Relaxed structures: InP/In0.5Al0.5As0.25P0.75 on InP(001)

Each layer is strained to the substrate's lattice, and an alloy is one quasirandom cell.

A superlattice of the two layers (Al14As5In34P43), relaxed in r2SCAN:
96
Lattice="8.3226 0 0 0 8.3226 0 0 0 34.254" pbc="T T T"
In 8.301 8.298 0.649
In 4.166 4.227 0.719
In 8.301 4.185 0.654
In 4.167 8.26 0.678
P 2.056 4.172 2.15
P 2.066 8.311 2.134
P 6.251 4.187 2.182
P 6.243 8.296 2.166
In 2.075 2.076 3.62
In 6.24 2.077 3.627
In 2.064 6.245 3.644
In 6.251 6.245 3.68
P 4.156 2.08 5.111
P 8.321 2.079 5.115
P 4.149 6.242 5.128
P 0.006 6.243 5.151
In 0.001 0.009 6.615
In 4.157 0.003 6.607
In 0.002 4.152 6.615
In 4.157 4.157 6.608
P 2.08 0.002 8.096
P 6.241 0.001 8.091
P 2.081 4.158 8.1
P 6.24 4.159 8.096
In 2.079 2.077 9.582
In 6.245 2.076 9.58
In 2.079 6.244 9.581
In 6.245 6.244 9.579
P 0.002 2.076 11.069
P 4.162 2.068 11.056
P 0.001 6.244 11.074
P 4.163 6.251 11.061
In 4.162 4.155 12.518
In 0.005 0.002 12.566
In 4.162 0.003 12.56
In 0.005 4.157 12.553
P 6.243 0.012 14.049
P 6.226 4.147 14.009
P 2.103 4.155 14.018
P 2.086 0.003 14.059
In 2.106 2.098 15.534
In 6.225 2.098 15.536
In 2.112 6.222 15.515
In 6.222 6.223 15.484
P 8.313 6.139 16.939
P 0.007 2.176 16.997
P 4.184 6.241 17.035
P 4.164 2.078 17.077
Al 4.18 4.177 18.304
Al 8.315 4.184 18.295
Al 4.178 8.302 18.317
In 8.316 8.293 18.326
P 2.087 4.261 19.533
P 6.248 4.166 19.601
P 2.202 8.221 19.655
P 6.132 8.314 19.706
Al 6.252 2.099 20.909
Al 2.122 6.206 20.944
Al 6.216 6.217 20.93
In 2.095 2.114 20.965
P 8.319 6.25 22.13
P 8.202 2.068 22.258
P 4.182 6.138 22.267
As 4.304 2.177 22.404
Al 4.247 4.247 23.734
In 8.242 4.202 23.665
In 8.281 8.279 23.706
In 4.199 8.24 23.78
As 2.169 4.172 25.047
P 6.153 4.29 25.175
P 2.055 8.317 25.171
P 6.268 8.212 25.291
In 2.074 2.085 26.632
In 6.24 2.123 26.607
In 2.068 6.242 26.645
Al 6.263 6.216 26.602
P 8.202 6.124 27.983
P 8.311 2.195 28.101
As 4.285 6.247 28.1
As 4.165 2.076 28.225
Al 8.284 4.203 29.407
In 8.27 8.28 29.393
Al 4.189 4.201 29.502
Al 4.199 8.284 29.52
P 2.053 4.293 30.664
P 2.145 8.199 30.745
P 6.262 4.174 30.791
P 6.168 8.315 30.887
In 2.042 2.103 32.04
Al 6.276 2.102 32.086
Al 2.078 6.226 32.094
Al 6.236 6.224 32.122
P 8.224 2.083 33.446
P 0 6.24 33.361
P 4.152 6.221 33.372
As 4.248 2.102 33.463
